Relaxed structures: Fm-3m ScAs(100) on F-43m AlP(100)

2 cells of ScAs(100) on 2 of AlP(100), with [010] along [001]; the film is strained by −0.1% and −0.1% in the plane and +0.3% along its normal. The learned potential PET-MAD placed the film on the substrate, for up to three pairs of terminations. DFT then relaxed up to 6 Å on each side of the interface, with the rest of the substrate held and the rest of the film rigid, and the same atoms of each slab alone.

The interface (14 Al, 10 As, 14 P and 10 Sc atoms), relaxed in r2SCAN+rVV10:
48
Lattice="3.8633 3.8633 0 -3.8633 3.8633 0 0 0 43.2" pbc="T T F"
P -1.929 3.616 6.529
P 1.932 4.116 6.529
Al -1.928 5.798 6.557
Al -3.862 3.863 7.937
Al 0 3.86 7.939
P 0.017 1.929 9.33
P -0.017 5.794 9.327
Al -1.929 5.796 10.704
Al 1.932 5.794 10.68
P -1.932 3.863 12.057
P 1.932 3.863 12.057
Al 0 0 13.422
Al 0 3.863 13.422
P 0 1.932 14.788
P 0 5.795 14.788
Al -1.932 1.932 16.154
Al 1.932 1.932 16.154
P -1.932 3.863 17.52
P 1.932 3.863 17.52
Al 0 0 18.892
Al 0 3.863 18.879
P 0.001 1.942 20.252
P 0.001 5.783 20.252
Al -1.93 1.932 21.631
Al 1.932 1.932 21.631
P -2.155 3.864 22.998
P 2.154 3.864 22.998
Al 0 3.864 23.681
As 0 2.031 25.637
As 0 5.698 25.637
Sc -2.05 3.864 25.733
Sc 2.05 3.865 25.733
Sc 0 1.963 28.416
As -1.971 3.864 28.435
As 1.971 3.865 28.435
Sc 0 5.766 28.416
As 0 1.933 31.157
Sc -1.932 3.864 31.157
Sc 1.932 3.864 31.157
As 0 5.796 31.157
Sc 0 1.935 33.897
As -1.933 3.865 33.876
As 1.93 3.865 33.876
Sc 0 5.798 33.897
Sc -1.934 3.869 36.516
Sc 1.93 3.869 36.516
As 0.002 1.934 36.697
As 0.002 5.798 36.697

The strained slab of Fm-3m ScAs(100) alone (10 As and 10 Sc atoms), relaxed in r2SCAN+rVV10:
20
Lattice="3.8633 3.8633 0 -3.8633 3.8633 0 0 0 25.6" pbc="T T F"
As 0.002 1.933 7.259
As 0.002 5.796 7.261
Sc -1.935 3.868 7.441
Sc 1.931 3.867 7.441
Sc -0.002 1.931 10.058
As -1.932 3.864 10.082
As 1.93 3.864 10.082
Sc 0.001 5.797 10.059
As 0.001 1.931 12.801
Sc -1.931 3.863 12.801
Sc 1.932 3.863 12.801
As 0.001 5.795 12.801
Sc 0.001 1.934 15.541
As -1.932 3.864 15.52
As 1.931 3.864 15.52
Sc 0.001 5.797 15.541
Sc -1.933 3.868 18.16
Sc 1.93 3.868 18.16
As 0.003 1.933 18.341
As 0.003 5.797 18.341

The interface (14 Al, 10 As, 14 P and 10 Sc atoms), relaxed in r2SCAN+rVV10:
48
Lattice="3.8633 3.8633 0 -3.8633 3.8633 0 0 0 44.8" pbc="T T F"
P -1.93 3.85 6.55
Al -3.37 3.862 8.242
Al -0.495 3.865 8.246
P 0.002 1.931 9.514
P -0.004 5.797 9.517
Al 1.932 1.963 10.897
Al 1.933 5.763 10.893
P -1.931 3.861 12.234
P 1.931 3.864 12.273
Al 0 0 13.614
Al 0 3.863 13.614
P 0 1.932 14.98
P 0 5.795 14.98
Al -1.932 1.932 16.346
Al 1.932 1.932 16.346
P -1.932 3.863 17.712
P 1.932 3.863 17.712
Al 0 0 19.078
Al 0 3.863 19.078
P -0.002 1.945 20.401
P 0 5.776 20.468
Al -1.882 1.939 21.812
Al 1.88 1.939 21.806
P -2.05 3.87 23.168
P 2.047 3.863 23.17
Al -0.001 4.261 24.268
Al 0 6.918 24.552
P -0.032 2.31 25.614
As -0.043 7.315 27.187
Sc -2.045 5.49 27.365
Sc 1.96 5.494 27.352
As -0.04 3.658 27.461
Sc -0.04 3.425 30.131
As -1.964 5.388 30.067
As 1.884 5.387 30.063
Sc -0.04 7.325 30.053
As -0.04 3.45 32.804
Sc -1.971 5.381 32.804
Sc 1.892 5.381 32.804
As -0.04 7.313 32.804
Sc -0.04 3.452 35.545
As -1.973 5.383 35.523
As 1.891 5.383 35.523
Sc -0.04 7.315 35.545
Sc -1.973 5.386 38.163
Sc 1.89 5.386 38.163
As -0.038 3.452 38.344
As -0.038 7.315 38.344
